Relaxed point defects in BeZnSi2P4 (I-4)

Each is one defect in a periodic cell, named by the atoms that it adds and removes. Nearby atoms may have rearranged, and its site needn't be the most stable one. Unless it was free, the lattice is the bulk crystal's, which may come from another functional.

Se in place of one P atom (Be6P23SeSi12Zn6, charge -1), loosely relaxed in r2SCAN:
48
Lattice="2.6211 -7.8634 -5.1778 2.6211 7.8634 -5.1778 7.8634 -2.6211 5.1778" pbc="T T T"
Si 7.862 -0.014 -7.77
Zn 5.223 2.605 -7.788
Zn 5.253 -2.63 -7.732
P 6.65 -3.949 -6.405
P 3.854 -1.306 -6.393
P 9.109 -1.297 -6.422
P 6.605 1.288 -6.432
P 3.851 3.936 -6.432
Si 5.255 -5.233 -5.194
Be 2.627 -2.616 -5.161
Be 7.846 -2.602 -5.185
Si 5.221 -0.006 -5.176
Be 7.85 2.617 -5.176
Si 5.229 5.228 -5.185
P 6.525 -1.397 -3.962
P 11.766 -1.377 -3.98
P 3.904 1.372 -3.974
P 6.528 -6.625 -3.945
P 3.947 -3.883 -3.945
P 9.091 -3.832 -3.945
P 9.185 1.387 -3.947
P 6.522 3.855 -3.941
P 3.95 6.601 -3.946
Si 10.501 -2.691 -2.653
Zn 7.854 -5.247 -2.595
Si 5.244 -2.64 -2.595
Zn 7.905 -0.075 -2.637
Zn 2.616 -0.005 -2.604
Si 5.187 2.608 -2.626
P 3.985 -1.347 -1.259
P 9.309 3.991 -1.283
P 9.248 -6.551 -1.248
P 6.481 -3.925 -1.232
P 9.27 -1.343 -1.249
P 1.272 1.341 -1.247
Se 6.488 1.349 -1.241
Si 7.864 -7.844 -0.01
Si 7.872 -2.612 -0.01
Be 0.038 0.032 -0.019
Be 5.208 -0.043 -0.005
Be 10.464 -0.004 -0.017
Si 8.522 3.282 0.7
P 9.157 -4.003 1.23
P 6.565 -1.243 1.235
P 9.21 1.203 1.262
Si 7.853 -5.222 2.593
Zn 5.24 -2.625 2.578
Si 7.878 0.014 2.585

Se in place of one P atom (Be6P23SeSi12Zn6, charge -2, atomic moments summing to 0.2 μB), loosely relaxed in r2SCAN:
48
Lattice="2.6211 -7.8634 -5.1778 2.6211 7.8634 -5.1778 7.8634 -2.6211 5.1778" pbc="T T T"
Zn 5.219 2.603 -7.777
Zn 5.254 -2.635 -7.722
P 6.658 -3.951 -6.41
P 3.835 -1.311 -6.398
P 9.116 -1.294 -6.414
P 6.605 1.272 -6.427
P 3.851 3.932 -6.426
Si 5.273 -5.206 -5.164
Be 7.858 -2.608 -5.19
Si 5.204 -0.024 -5.165
Be 7.858 2.617 -5.181
Si 5.233 5.223 -5.178
P 6.537 -6.634 -3.953
P 6.534 -1.415 -3.98
P 11.77 -1.384 -3.977
P 3.894 1.376 -3.982
P 3.918 -3.872 -3.942
P 9.094 -3.838 -3.946
P 9.186 1.392 -3.942
P 6.538 3.85 -3.947
P 3.954 6.592 -3.939
Zn 7.904 -0.082 -2.654
Si 5.257 -7.881 -2.598
Zn 7.848 -5.246 -2.594
Si 10.489 -2.683 -2.647
Si 5.242 -2.639 -2.604
Zn 2.612 0.001 -2.602
Si 5.169 2.624 -2.646
P 9.246 -6.554 -1.253
P 3.978 -1.35 -1.266
P 9.266 -1.332 -1.261
Se 6.463 1.33 -1.268
P 9.317 3.984 -1.279
P 6.484 -3.917 -1.234
P 1.284 1.357 -1.234
Si 7.869 -7.841 0.005
Be 10.473 -5.237 0.02
Si 7.873 -2.591 -0.001
Be 0.048 0.031 -0.016
Be 5.188 -0.047 -0.007
Be 10.466 -0.003 -0.019
Si 8.535 3.285 0.721
P 9.165 -4.003 1.216
P 6.548 -1.229 1.235
P 9.214 1.199 1.258
Si 7.873 -5.219 2.589
Zn 5.246 -2.624 2.583
Si 7.881 0.017 2.586

Se in place of one P atom (Be12P47SeSi24Zn12, charge +1), relaxed in r2SCAN:
96
Lattice="-7.8634 -7.8634 -5.1778 7.8634 -7.8634 -5.1778 5.2423 -5.2423 10.3556" pbc="T T T"
Zn 0.001 -13.104 -7.773
P 1.376 -14.427 -6.425
P -1.375 -11.786 -6.418
P 3.862 -11.779 -6.417
Be 2.622 -13.109 -5.189
Si -0.007 -10.47 -5.193
Si 5.24 -10.489 -5.177
Be -2.624 -7.864 -5.174
Be 2.619 -7.864 -5.178
P -1.321 -14.366 -3.952
P 1.305 -11.847 -3.95
P 3.961 -14.337 -3.949
P 6.547 -11.86 -3.938
P -6.539 -9.107 -3.936
P -1.295 -9.103 -3.936
P 3.944 -9.107 -3.94
P -3.941 -6.617 -3.935
P 1.297 -6.619 -3.94
P 6.543 -6.623 -3.936
Zn 2.728 -15.838 -2.697
Si -0.087 -13.03 -2.674
Si 5.264 -13.11 -2.589
Zn -2.63 -10.47 -2.596
Zn 2.617 -10.464 -2.586
Zn 7.869 -10.482 -2.589
Si -5.241 -7.863 -2.595
Si 0.003 -7.861 -2.59
Si 5.238 -7.863 -2.592
Zn -2.624 -5.239 -2.585
Zn 2.611 -5.247 -2.584
Se 1.254 -14.387 -1.252
P 4.011 -11.792 -1.255
P 4.015 -17.068 -1.227
P 6.494 -14.407 -1.24
P -1.256 -11.799 -1.232
P -4.002 -9.159 -1.239
P 1.245 -9.156 -1.239
P 6.485 -9.16 -1.247
P -1.242 -6.564 -1.246
P 3.994 -6.565 -1.245
P 1.244 -3.923 -1.238
Be 5.26 -15.731 -0.002
Si 7.871 -13.111 -0.001
Be 0.009 -10.477 -0.005
Be 5.25 -10.472 0.004
Si -2.609 -7.87 -0.016
Si 2.62 -7.859 -0.002
Si 7.865 -7.863 -0.023
Be 0.002 -5.246 0
Be 5.226 -5.234 -0.009
Si 2.615 -2.623 -0.001
Be 0.001 -0.005 0
Si 2.719 -13.034 0.085
P 1.331 -16.98 1.247
P 6.571 -16.975 1.241
P 9.164 -14.484 1.243
P -3.919 -11.732 1.244
P 6.568 -11.728 1.234
P 9.14 -9.254 1.229
P -1.316 -9.24 1.24
P 3.914 -9.241 1.24
P 1.326 -6.485 1.241
P 3.916 -3.993 1.242
P 3.938 -14.498 1.256
P 1.321 -11.726 1.257
Si 2.614 -15.73 2.604
Si 7.863 -15.726 2.586
Zn -0.002 -13.114 2.601
Zn 5.254 -13.087 2.597
Zn 10.487 -13.111 2.589
Si -2.605 -10.497 2.582
Si 2.625 -10.474 2.604
Si 7.859 -10.499 2.594
Zn 0.007 -7.861 2.586
Zn 5.225 -7.868 2.595
Si 2.619 -5.241 2.587
P 1.375 -14.43 3.943
P 6.619 -14.424 3.932
P -1.374 -11.789 3.939
P 3.861 -11.786 3.941
P 9.109 -11.788 3.937
P 1.373 -9.183 3.941
P 6.602 -9.199 3.931
P 3.858 -6.543 3.937
P 1.376 -3.946 3.935
Si 0.003 -10.49 5.175
Si 5.231 -10.493 5.184
Si 10.484 -10.502 5.177
Be 2.621 -7.865 5.182
Be 7.791 -7.945 5.249
Si 5.227 -5.253 5.174
Be 2.623 -2.629 5.172
P 3.943 -9.109 6.423
P 6.53 -6.617 6.43
Si 5.234 -7.872 7.778
P 3.994 -6.568 9.119

Se in place of one P atom (Be12P47SeSi24Zn12, atomic moments summing to 0.3 μB), relaxed in r2SCAN:
96
Lattice="-7.8634 -7.8634 -5.1778 7.8634 -7.8634 -5.1778 5.2423 -5.2423 10.3556" pbc="T T T"
Zn 0.002 -13.099 -7.773
P 1.373 -14.422 -6.424
P -1.377 -11.783 -6.421
P 3.862 -11.778 -6.421
Be 2.621 -13.101 -5.189
Si -0.001 -10.472 -5.191
Si 5.242 -10.486 -5.182
P -1.337 -14.363 -3.978
P 3.952 -14.335 -3.951
P 1.301 -11.847 -3.957
P 6.548 -11.856 -3.944
P -6.539 -9.103 -3.939
P -1.297 -9.103 -3.942
P 3.943 -9.107 -3.942
P -3.939 -6.615 -3.94
P 1.3 -6.619 -3.945
P 6.545 -6.618 -3.94
Zn 2.718 -15.828 -2.689
Si -0.117 -13.014 -2.717
Si 5.253 -13.098 -2.599
Zn -2.628 -10.471 -2.601
Zn 2.62 -10.474 -2.595
Zn 7.87 -10.481 -2.594
Si -5.243 -7.855 -2.595
Si -0.001 -7.858 -2.597
Si 5.236 -7.858 -2.599
Zn -2.62 -5.235 -2.591
Zn 2.614 -5.246 -2.597
Se 1.249 -14.376 -1.251
P 4.008 -11.792 -1.256
P 6.48 -9.159 -1.255
P 3.984 -6.566 -1.255
P 4.016 -17.061 -1.234
P 6.491 -14.402 -1.247
P -1.263 -11.796 -1.243
P -4.006 -9.156 -1.242
P 1.241 -9.158 -1.246
P -1.244 -6.561 -1.248
P 1.245 -3.921 -1.245
Be 5.263 -15.727 -0.004
Si 7.869 -13.106 -0.006
Be 0.004 -10.483 -0.012
Be 5.246 -10.473 -0.004
Si -2.618 -7.866 -0.013
Si 2.617 -7.861 -0.007
Si 7.856 -7.865 -0.025
Be 0.002 -5.24 -0.004
Be 5.221 -5.234 -0.02
Si 2.616 -2.621 -0.004
Si 2.736 -13.031 0.1
P 1.33 -16.978 1.238
P 6.574 -16.973 1.237
P 9.165 -14.48 1.232
P -3.92 -11.729 1.236
P 1.324 -11.723 1.246
P 6.566 -11.723 1.228
P -1.316 -9.243 1.229
P 3.916 -9.243 1.229
P 9.146 -9.245 1.22
P 1.321 -6.483 1.235
P 3.918 -3.993 1.236
P 3.957 -14.494 1.261
Si 2.622 -15.727 2.589
Si 7.866 -15.719 2.579
Zn 0.004 -13.112 2.587
Zn 5.263 -13.084 2.595
Zn 10.488 -13.107 2.583
Si -2.609 -10.491 2.575
Si 2.624 -10.472 2.589
Si 7.859 -10.485 2.58
Zn 0.004 -7.862 2.579
Zn 5.231 -7.869 2.579
Si 2.617 -5.237 2.578
P 1.377 -14.43 3.934
P 6.625 -14.418 3.926
P -1.373 -11.788 3.933
P 3.86 -11.782 3.935
P 9.106 -11.784 3.93
P 1.374 -9.178 3.934
P 6.601 -9.195 3.923
P 3.862 -6.541 3.928
P 1.376 -3.943 3.931
Be -2.62 -13.105 5.175
Be 2.62 -13.105 5.177
Be 7.866 -13.103 5.174
Si 0.006 -10.487 5.169
Si 5.233 -10.488 5.177
Si 10.486 -10.497 5.17
Be 2.622 -7.861 5.174
Be 7.802 -7.943 5.237
Si 5.236 -5.248 5.172
Be 2.621 -2.622 5.171
P 3.943 -9.103 6.414
P 6.538 -6.622 6.418
Si 5.24 -7.867 7.766
P 3.998 -6.563 9.111

Se in place of one P atom (Be6P23SeSi12Zn6, charge +1), relaxed in HSE06:
48
Lattice="2.6211 -7.8634 -5.1778 2.6211 7.8634 -5.1778 7.8634 -2.6211 5.1778" pbc="T T T"
Zn 5.265 -2.603 -7.76
P 6.637 -3.935 -6.397
P 3.873 -1.288 -6.405
P 9.114 -1.282 -6.404
P 6.641 1.307 -6.41
P 3.872 3.952 -6.409
Be 2.635 -7.835 -5.159
Si 5.239 -5.236 -5.176
Be 2.636 -2.609 -5.165
Be 7.883 -2.602 -5.176
Si 5.258 0.012 -5.188
Be 2.635 2.641 -5.177
P 3.941 1.375 -3.954
P 6.549 3.883 -3.957
P 6.535 -6.61 -3.934
P 3.957 -3.852 -3.942
P 9.195 -3.842 -3.923
P 6.525 -1.39 -3.95
P 11.781 -1.37 -3.936
P 9.203 1.408 -3.947
P 3.954 6.644 -3.939
Zn 7.967 -0.094 -2.682
Si 5.178 2.698 -2.663
Si 5.253 -7.856 -2.576
Zn 2.638 -5.239 -2.592
Zn 7.878 -5.247 -2.578
Si 5.25 -2.625 -2.58
Si 10.505 -2.608 -2.57
Zn 2.623 0.001 -2.585
P 9.262 -6.554 -1.221
P 6.49 -3.912 -1.232
P 4.007 -1.326 -1.238
P 9.266 -1.326 -1.208
P 1.247 1.332 -1.232
Se 6.498 1.363 -1.23
P 9.279 3.943 -1.24
Si 7.875 -7.848 0.004
Be 5.25 -5.233 -0.001
Si 2.614 -2.6 -0.001
Si 7.866 -2.624 0.008
Be 5.186 -0.062 0.075
Si 7.967 2.709 0.089
P 9.167 -3.998 1.236
P 6.587 -1.234 1.244
P 9.177 1.234 1.251
Si 7.887 -5.238 2.596
Zn 5.248 -2.608 2.599
Si 7.866 0.011 2.612

Se in place of one P atom (Be6P23SeSi12Zn6, atomic moments summing to 0.2 μB), relaxed in HSE06:
48
Lattice="2.6211 -7.8634 -5.1778 2.6211 7.8634 -5.1778 7.8634 -2.6211 5.1778" pbc="T T T"
Si 7.874 -0.002 -7.752
Zn 5.267 -2.602 -7.747
P 6.634 -3.925 -6.394
P 3.85 -1.292 -6.412
P 9.111 -1.292 -6.402
P 6.641 1.301 -6.411
P 3.868 3.952 -6.409
Be 2.649 -7.839 -5.16
Si 5.257 -5.219 -5.155
Be 2.625 -2.611 -5.161
Be 7.874 -2.604 -5.169
Si 5.248 0.002 -5.194
Be 2.628 2.639 -5.182
Si 5.237 5.249 -5.17
P 6.531 -1.393 -3.966
P 3.926 1.381 -3.987
P 6.551 3.878 -3.96
P 6.54 -6.62 -3.93
P 3.951 -3.843 -3.934
P 9.197 -3.845 -3.933
P 11.786 -1.377 -3.941
P 9.206 1.405 -3.949
P 3.957 6.633 -3.936
Zn 7.957 -0.093 -2.683
Si 5.126 2.732 -2.698
Zn 2.635 -5.24 -2.588
Zn 7.877 -5.239 -2.58
Si 5.265 -2.62 -2.582
Si 10.494 -2.605 -2.575
Zn 2.632 0.009 -2.589
P 9.261 -6.563 -1.225
P 6.497 -3.906 -1.223
P 4.01 -1.326 -1.242
P 9.258 -1.318 -1.222
P 1.266 1.339 -1.219
Se 6.494 1.373 -1.237
P 9.283 3.936 -1.232
Si 7.871 -7.861 0.007
Be 5.26 -5.232 0.004
Si 7.873 -2.606 0.014
Be 5.194 -0.062 0.071
Si 7.983 2.701 0.111
P 9.166 -3.999 1.235
P 6.579 -1.232 1.256
P 9.192 1.235 1.261
Si 7.882 -5.234 2.594
Zn 5.253 -2.618 2.602
Si 7.884 0.005 2.612

Se in place of one P atom (Be6P23SeSi12Zn6, charge -1), relaxed in HSE06:
48
Lattice="2.6211 -7.8634 -5.1778 2.6211 7.8634 -5.1778 7.8634 -2.6211 5.1778" pbc="T T T"
Si 7.859 -0.014 -7.776
Zn 5.228 2.598 -7.792
Zn 5.263 -2.642 -7.731
P 6.667 -3.961 -6.396
P 3.846 -1.308 -6.394
P 9.103 -1.289 -6.419
P 6.614 1.282 -6.424
P 3.845 3.934 -6.429
Si 5.254 -5.23 -5.19
Be 2.625 -2.615 -5.163
Be 7.844 -2.595 -5.189
Si 5.217 -0.007 -5.181
Be 7.848 2.618 -5.176
Si 5.223 5.221 -5.181
P 6.527 -6.633 -3.954
P 9.096 -3.817 -3.957
P 6.517 -1.401 -3.969
P 11.759 -1.389 -3.989
P 3.903 1.379 -3.986
P 3.947 6.608 -3.954
P 3.949 -3.869 -3.948
P 9.179 1.395 -3.946
P 6.514 3.839 -3.942
Si 10.5 -2.688 -2.651
Zn 7.865 -5.25 -2.597
Si 5.246 -2.638 -2.591
Zn 7.892 -0.068 -2.623
Zn 2.621 -0.012 -2.604
Si 5.19 2.589 -2.62
P 9.326 3.988 -1.279
P 9.255 -6.559 -1.237
P 6.476 -3.922 -1.224
P 3.989 -1.357 -1.243
P 9.269 -1.347 -1.244
P 1.268 1.349 -1.246
Se 6.492 1.368 -1.211
Si 7.858 -7.842 -0.003
Si 7.865 -2.605 -0.006
Be 0.04 0.038 -0.023
Be 5.207 -0.035 -0.016
Be 10.46 -0.007 -0.024
Si 8.532 3.29 0.706
P 9.152 -4.008 1.218
P 6.562 -1.226 1.229
P 9.207 1.199 1.246
Si 7.86 -5.226 2.589
Zn 5.246 -2.631 2.577
Si 7.88 0.018 2.582

Se in place of one P atom (Be6P23SeSi12Zn6, charge -2, atomic moments summing to 0.2 μB), relaxed in HSE06:
48
Lattice="2.6211 -7.8634 -5.1778 2.6211 7.8634 -5.1778 7.8634 -2.6211 5.1778" pbc="T T T"
Zn 5.225 2.6 -7.787
Zn 5.265 -2.643 -7.722
P 6.673 -3.96 -6.399
P 3.824 -1.313 -6.401
P 9.114 -1.288 -6.41
P 6.611 1.268 -6.422
P 3.849 3.934 -6.419
Si 5.271 -5.207 -5.168
Be 7.855 -2.598 -5.192
Si 5.2 -0.026 -5.174
Be 7.855 2.619 -5.183
Si 5.229 5.221 -5.168
P 6.532 -6.64 -3.96
P 3.927 -3.858 -3.951
P 9.098 -3.827 -3.964
P 6.525 -1.416 -3.986
P 11.762 -1.396 -3.986
P 3.892 1.382 -3.996
P 9.18 1.403 -3.942
P 6.528 3.833 -3.948
P 3.951 6.605 -3.944
Si 5.255 -7.882 -2.597
Zn 7.859 -5.248 -2.598
Si 10.483 -2.682 -2.649
Si 5.246 -2.637 -2.601
Zn 7.891 -0.072 -2.637
Zn 2.622 -0.007 -2.6
Si 5.169 2.604 -2.64
P 9.265 -1.338 -1.254
P 9.333 3.98 -1.273
P 9.254 -6.561 -1.244
P 6.48 -3.914 -1.227
P 3.985 -1.363 -1.25
P 1.279 1.362 -1.235
Se 6.466 1.352 -1.235
Si 7.864 -7.837 0.012
Be 10.47 -5.236 0.02
Si 7.869 -2.589 0.004
Be 0.048 0.036 -0.021
Be 5.185 -0.04 -0.013
Be 10.463 -0.004 -0.026
Si 8.543 3.287 0.725
P 9.161 -4.009 1.209
P 6.547 -1.213 1.228
P 9.213 1.193 1.246
Si 7.879 -5.225 2.587
Zn 5.251 -2.631 2.58
Si 7.882 0.02 2.583
